Relaxed surfaces of Cs2BaIn4B4N4 (P-6m2)

Miller indices refer to the conventional cell with roughly a = 5.0 Å, c = 16.4 Å. A slab's termination, or an adsorbate's site, needn't be the most stable one. Unless it was free, the lattice is the bulk crystal's, which may come from another functional.

A (0001) slab (4 B, 1 Ba, 2 Cs, 4 In and 4 N atoms), relaxed in r2SCAN+rVV10 with the first 3 atoms held:
15
Lattice="5.0261 0 0 -2.513 4.3527 0 0 0 29.5262" pbc="T T F"
In 2.513 1.451 14.184
In 0 2.902 14.258
Ba 0 0 16.439
N 1.256 0.725 8.139
N 3.77 0.725 8.139
B 0 1.451 8.127
N 0 2.902 8.132
N 2.513 2.903 8.139
B -1.256 3.627 8.127
B 1.256 3.627 8.127
B 2.513 1.451 8.153
Cs 0 0 11.527
In 0 2.902 18.645
In 2.513 1.451 18.687
Cs 0 0 21.412

A (11-22) slab (20 B, 5 Ba, 10 Cs, 20 In and 20 N atoms), relaxed in r2SCAN+rVV10 with the first 25 atoms held:
75
Lattice="8.7054 0 0 0 17.2469 0 0 0 28.8501" pbc="T T F"
In 7.255 9.245 12.657
In 1.451 9.316 12.678
Cs 0 1.742 12.998
N 0.724 15.416 13.221
B 3.627 15.416 13.222
N 5.077 15.415 13.225
B 7.979 15.416 13.224
Cs 4.353 11.843 13.448
In 2.902 4.34 13.789
In 5.804 4.269 13.768
Ba 0 6.426 14.425
B 1.451 15.05 14.425
N 2.904 15.05 14.425
B 5.805 15.05 14.425
N 7.255 15.05 14.425
In 2.902 8.513 15.061
In 5.804 8.584 15.082
Cs 4.353 1.01 15.402
N 0.724 14.683 15.629
B 3.627 14.683 15.628
N 5.077 14.684 15.625
B 7.979 14.684 15.626
Cs 0 11.111 15.852
In 1.451 3.536 16.172
In 7.255 3.608 16.193
Cs 8.365 2.703 8.51
In 2.765 6.486 8.953
In 5.479 7.22 9.009
Ba 8.62 8.168 9.508
N 7.27 17.102 9.808
N 2.957 0.042 9.985
Cs 4.06 2.859 9.995
In 2.986 9.483 9.982
B 1.599 0.277 10.135
B 6.032 16.817 10.09
In 5.773 10.021 10.161
Cs 0.305 12.608 10.292
N 5.064 16.3 10.909
B 3.59 16.489 10.914
B 8.024 16.506 10.895
N 0.756 16.559 10.973
In 1.385 5.387 11.315
In 7.151 5.501 11.35
N 7.275 15.858 12.04
B 5.821 15.831 12.059
B 1.459 15.92 12.054
N 2.906 15.871 12.075
Ba 4.311 7.117 12.276
Ba 4.371 5.687 16.559
B 1.448 14.235 16.805
B 5.805 14.232 16.806
N 2.901 14.279 16.8
N 7.254 14.262 16.797
In 7.279 7.096 17.497
In 1.499 7.28 17.536
N 0.722 13.699 17.915
B 7.975 13.665 17.923
B 3.638 13.773 17.935
N 5.088 13.735 17.95
Cs 0.297 0.165 18.495
In 5.841 2.606 18.655
In 3.067 3.247 18.792
N 7.267 12.943 18.938
B 1.411 12.951 18.997
Cs 4.833 9.497 19.078
B 5.831 13.052 19.065
N 2.871 13.218 19.053
Ba 8.685 4.483 19.369
B 8.088 11.951 19.676
In 5.522 5.355 19.822
N 0.76 12.021 19.797
B 3.856 12.754 19.885
In 2.828 6.157 19.954
N 5.093 12.504 20.177
Cs 0.461 9.233 21.051

A (11-21) slab (20 B, 5 Ba, 10 Cs, 20 In and 20 N atoms), relaxed in r2SCAN+rVV10 with the first 23 atoms held:
75
Lattice="8.7054 0 0 4.3527 16.6886 0 0 0 28.2972" pbc="T T F"
In 7.255 9.933 12.245
In 10.156 10.007 12.256
Cs 4.353 12.618 12.654
B 5.805 15.932 13.159
N 7.255 15.932 13.159
B 10.156 15.932 13.159
N 11.609 15.932 13.159
Cs 8.705 2.557 13.664
In 2.902 5.242 14.073
In 5.804 5.168 14.061
Ba 8.705 7.398 14.401
N 5.077 15.743 14.399
B 7.979 15.743 14.4
N 9.43 15.742 14.403
B 12.332 15.742 14.402
In 2.902 9.554 14.729
In 5.804 9.628 14.741
Cs 8.705 12.239 15.138
B 5.804 15.553 15.643
N 7.257 15.553 15.643
B 10.158 15.553 15.643
N 11.607 15.553 15.643
Cs 4.353 2.179 16.148
Cs 8.519 4.037 7.749
N 2.957 1.104 8.543
N 7.259 1.135 8.5
B 1.615 1.286 8.699
B 6.031 0.796 8.75
In 5.892 6.877 8.902
In 3.136 7.449 8.891
Ba 8.743 8.541 9.313
B 3.597 0.396 9.546
Cs 8.398 12.962 9.461
N 5.071 0.254 9.577
B 8.008 0.566 9.599
In 5.68 9.918 9.555
N 0.745 0.568 9.656
In 2.894 10.403 9.658
Cs 4.117 3.668 10.215
N 7.257 16.562 10.744
B 10.178 16.556 10.768
N 11.624 16.644 10.758
B 5.809 16.653 10.753
In 7.252 5.945 11.456
In 10.174 6.136 11.454
N 5.079 16.213 11.946
B 7.977 16.207 11.93
N 9.433 16.157 11.937
B 12.339 16.246 11.937
Ba 4.379 7.81 12.143
Ba 4.42 7.035 16.619
In 7.288 5.064 16.734
In 1.528 5.156 16.743
N 9.432 15.239 16.836
B 7.981 15.212 16.867
N 5.091 15.332 16.881
B 12.343 15.319 16.858
In 10.234 8.689 17.339
In 7.301 8.562 17.376
N 7.27 14.741 18.018
B 10.109 14.714 18.049
B 5.845 14.914 18.12
N 11.575 15.003 18.066
Cs 4.908 11.371 18.54
B 8.073 13.847 18.917
N 9.46 13.949 19.001
B 3.853 14.772 18.99
Cs 0.53 1.916 19.342
In 5.923 4.4 19.29
In 3.172 5.112 19.345
N 5.1 14.694 19.341
Ba 8.767 6.373 19.759
In 5.618 7.374 19.886
In 2.92 8.155 19.94
Cs 9.206 11.305 20.525

A (11-20) slab (20 B, 5 Ba, 10 Cs, 20 In and 20 N atoms), relaxed in r2SCAN+rVV10 with the first 30 atoms held:
75
Lattice="8.7054 0 0 0 16.4983 0 0 0 27.6904" pbc="T T F"
N 0.724 0 11.961
B 3.627 0 11.961
N 5.077 0 11.958
B 7.979 0 11.958
B 1.452 0 13.216
N 2.902 0 13.216
B 5.804 0 13.216
N 7.257 0 13.216
Cs 0 3.352 13.216
In 5.804 5.994 13.216
In 2.902 6.068 13.216
Ba 0 8.249 13.216
In 2.902 10.43 13.216
In 5.804 10.505 13.216
Cs 0 13.146 13.216
N 0.724 0 14.471
B 3.627 0 14.471
N 5.077 0 14.474
B 7.979 0 14.474
B 1.451 0 15.729
N 2.904 0 15.729
B 5.805 0 15.729
N 7.255 0 15.729
Cs 4.353 3.352 15.729
In 1.451 5.994 15.729
In 7.255 6.068 15.729
Ba 4.353 8.249 15.729
In 7.255 10.43 15.729
In 1.451 10.505 15.729
Cs 4.353 13.146 15.729
Cs 8.576 2.97 7.31
Cs 8.576 13.528 7.31
Ba 8.69 8.249 7.715
In 2.955 6.727 7.915
In 5.74 6.703 7.93
In 2.955 9.772 7.915
In 5.74 9.795 7.93
B 1.574 0 8.214
N 2.927 0 8.208
N 7.262 0 8.201
B 5.948 0 8.356
N 0.738 0 9.448
B 3.61 0 9.416
B 7.996 0 9.419
N 5.074 0 9.478
Cs 4.232 3.55 9.93
Cs 4.232 12.948 9.93
In 7.236 6.334 10.508
In 1.459 6.455 10.499
In 1.459 10.043 10.499
In 7.236 10.164 10.508
B 1.458 0 10.693
N 2.905 0 10.721
B 5.818 0 10.714
N 7.265 0 10.715
Ba 4.382 8.249 10.987
N 0.731 0 16.975
B 3.64 0 16.964
N 5.087 0 16.982
B 7.989 0 16.981
N 2.89 0 18.21
N 7.265 0 18.233
Ba 0.003 8.249 18.196
B 1.423 0 18.279
B 5.818 0 18.298
In 2.919 6.563 18.45
In 5.777 6.598 18.472
In 2.919 9.936 18.45
In 5.777 9.901 18.472
B 3.859 0 19.19
Cs 8.701 3.729 19.284
Cs 8.701 12.769 19.284
B 8.122 0 19.396
N 0.753 0 19.507
N 5.106 0 19.533

A (11-23) slab (20 B, 5 Ba, 10 Cs, 20 In and 20 N atoms), relaxed in r2SCAN+rVV10 with the first 36 atoms held:
75
Lattice="8.7054 0 0 4.3527 18.1392 0 0 0 29.8454" pbc="T T F"
Ba 4.353 6.458 12.511
N 5.077 15.529 12.509
B 7.979 15.529 12.51
N 9.43 15.527 12.513
B 12.332 15.528 12.512
Cs 8.705 0.96 12.761
In 7.255 8.442 13.417
In 10.156 8.51 13.449
B 5.804 15.006 13.654
N 7.257 15.006 13.654
B 10.158 15.006 13.654
N 11.607 15.006 13.654
In 2.902 3.43 13.89
In 5.804 3.362 13.859
Cs 4.353 10.912 14.546
Ba 8.705 5.414 14.797
B 3.627 14.484 14.796
N 5.077 14.483 14.798
B 7.979 14.483 14.798
N 9.43 14.484 14.795
Cs 8.705 18.055 15.047
In 2.902 7.397 15.703
In 5.804 7.465 15.734
B 5.805 13.961 15.94
N 7.255 13.961 15.94
B 10.156 13.961 15.94
N 11.609 13.961 15.94
In 1.451 2.318 16.145
In 7.255 2.386 16.176
Cs 8.705 9.868 16.832
Ba 4.353 4.369 17.082
B 3.627 13.439 17.084
N 5.077 13.44 17.081
B 7.979 13.44 17.081
N 9.43 13.438 17.084
Cs 4.353 17.01 17.333
Cs 7.708 4.63 7.827
In 2.655 6.244 9.223
In 5.248 7.473 9.307
Ba 8.552 7.912 10.256
Cs 3.964 0.989 10.562
In 2.935 9.265 10.824
In 5.745 9.815 11.149
Cs 8.998 12.367 11.069
N 7.279 16.131 11.422
In 1.454 4.762 11.505
N 11.632 16.202 11.489
In 7.218 4.874 11.65
B 5.965 16.08 11.555
B 10.294 16.237 11.559
In 7.278 5.751 17.908
In 1.462 5.864 18.003
B 5.808 12.811 18.178
N 7.253 12.834 18.168
B 10.15 12.835 18.189
N 11.606 12.867 18.181
In 5.662 0.947 18.416
In 2.863 1.586 18.706
B 7.979 12.098 19.199
N 9.427 12.116 19.195
B 3.637 12.191 19.221
N 5.087 12.151 19.234
Ba 8.461 2.844 19.479
Cs 4.75 7.738 19.853
N 7.263 11.237 20.103
B 10.117 11.233 20.157
B 5.826 11.312 20.235
N 2.871 11.465 20.239
In 5.188 3.222 20.271
In 2.612 4.385 20.343
B 8.095 10.205 20.734
N 9.464 10.207 20.841
B 3.855 10.886 20.994
N 5.092 10.592 21.248
Cs 9.071 7.3 21.79

A (11-22) slab (20 B, 5 Ba, 10 Cs, 20 In and 20 N atoms), relaxed in r2SCAN+rVV10 with the first 30 atoms held:
75
Lattice="8.7054 0 0 0 17.2469 0 0 0 28.0803" pbc="T T F"
Ba 4.353 7.159 12.021
B 1.452 15.782 12.021
N 2.902 15.782 12.021
B 5.804 15.782 12.021
N 7.257 15.782 12.021
In 7.255 9.245 12.657
In 1.451 9.316 12.678
Cs 0 1.742 12.998
N 0.724 15.416 13.221
B 3.627 15.416 13.222
N 5.077 15.415 13.225
B 7.979 15.416 13.224
Cs 4.353 11.843 13.448
In 2.902 4.34 13.789
In 5.804 4.269 13.768
Ba 0 6.426 14.425
B 1.451 15.05 14.425
N 2.904 15.05 14.425
B 5.805 15.05 14.425
N 7.255 15.05 14.425
In 2.902 8.513 15.061
In 5.804 8.584 15.082
Cs 4.353 1.01 15.402
N 0.724 14.683 15.629
B 3.627 14.683 15.628
N 5.077 14.684 15.625
B 7.979 14.684 15.626
Cs 0 11.111 15.852
In 1.451 3.536 16.172
In 7.255 3.608 16.193
Cs 4.387 9.352 6.598
Cs 0.358 3.596 7.868
N 5.102 0.064 8.545
In 5.873 6.634 8.842
In 2.984 6.728 8.876
B 3.86 17.106 8.851
N 0.763 0.653 8.955
B 8.09 0.708 9.058
Ba 0.042 8.194 9.533
N 2.874 16.716 9.719
B 5.839 16.84 9.69
B 1.415 16.992 9.78
N 7.272 16.975 9.816
Cs 4.604 3.031 9.921
In 5.78 9.726 10.045
In 2.926 9.876 10.085
Cs 8.634 12.574 10.313
N 5.092 16.219 10.844
B 3.642 16.208 10.86
N 0.728 16.28 10.888
B 7.983 16.318 10.872
In 1.496 5.418 11.328
In 7.272 5.431 11.304
Ba 4.376 5.719 16.527
N 2.916 14.22 16.792
B 5.808 14.199 16.79
B 1.472 14.271 16.787
N 7.259 14.256 16.797
In 1.502 7.143 17.495
In 7.272 7.32 17.523
B 3.646 13.579 17.933
N 5.09 13.611 17.893
B 7.95 13.735 18.004
N 0.719 13.821 17.954
In 2.889 2.636 18.635
Cs 8.295 0.199 18.7
In 5.665 3.276 18.789
B 1.678 13.258 18.774
B 5.965 13 18.881
N 2.916 12.941 18.996
N 7.289 13.141 19.068
Cs 4.191 9.83 19.192
Ba 0.047 4.559 19.397
In 3.22 5.385 19.768
In 5.893 6.205 19.876

A (11-23) slab (20 B, 5 Ba, 10 Cs, 20 In and 20 N atoms), relaxed in r2SCAN+rVV10 with the first 28 atoms held:
75
Lattice="8.7054 0 0 4.3527 18.1392 0 0 0 27.5597" pbc="T T F"
B 5.805 16.05 11.62
N 7.255 16.05 11.62
B 10.156 16.05 11.62
N 11.609 16.05 11.62
In 1.451 4.407 11.825
In 7.255 4.475 11.857
Cs 8.705 11.957 12.513
Ba 4.353 6.458 12.763
N 5.077 15.529 12.761
B 7.979 15.529 12.762
N 9.43 15.527 12.765
B 12.332 15.528 12.764
Cs 8.705 0.96 13.013
In 7.255 8.442 13.669
In 10.156 8.51 13.7
B 5.804 15.006 13.906
N 7.257 15.006 13.906
B 10.158 15.006 13.906
N 11.607 15.006 13.906
In 2.902 3.43 14.142
In 5.804 3.362 14.111
Cs 4.353 10.912 14.798
Ba 8.705 5.414 15.049
B 3.627 14.484 15.048
B 7.979 14.483 15.05
N 9.43 14.484 15.047
N 5.077 14.483 15.05
Cs 8.705 18.055 15.299
Cs 8.971 3.291 7.972
Ba 4.338 8.723 8.06
N 9.456 17.824 8.26
B 8.213 17.605 8.55
N 0.755 0.223 8.676
B 8.093 0.24 8.789
In 7.285 10.638 8.989
In 10.11 10.709 9.07
Cs 4.36 13.321 9.13
N 7.228 17.178 9.404
B 10.185 17.279 9.374
B 5.768 17.435 9.475
N 11.621 17.394 9.505
In 2.935 5.908 9.649
In 5.83 5.963 9.622
Cs 4.514 2.317 10.232
Ba 8.748 7.477 10.35
B 7.993 16.582 10.506
N 9.442 16.608 10.495
N 5.081 16.664 10.542
B 12.335 16.686 10.529
In 5.859 9.248 11.181
In 2.893 9.301 11.192
In 5.753 6.938 15.89
In 2.811 7.337 16.012
N 7.258 13.899 16.133
B 5.811 13.867 16.158
B 10.17 13.948 16.162
N 11.623 13.916 16.175
In 1.433 2.167 16.495
In 7.273 2.617 16.735
N 5.101 13.139 17.178
B 7.935 13.198 17.246
B 3.667 13.187 17.265
N 9.411 13.375 17.263
Ba 4.088 4.363 17.544
Cs 8.143 9.527 17.622
B 5.937 12.114 17.937
N 7.295 12.334 18.111
B 10.38 12.823 18.054
In 7.385 5.349 18.176
N 11.624 12.556 18.336
In 5.491 1.19 18.446
In 10.075 6.433 18.438
Cs 4.082 16.549 18.616
In 2.692 0.761 18.748
Cs 3.905 9.65 19.409
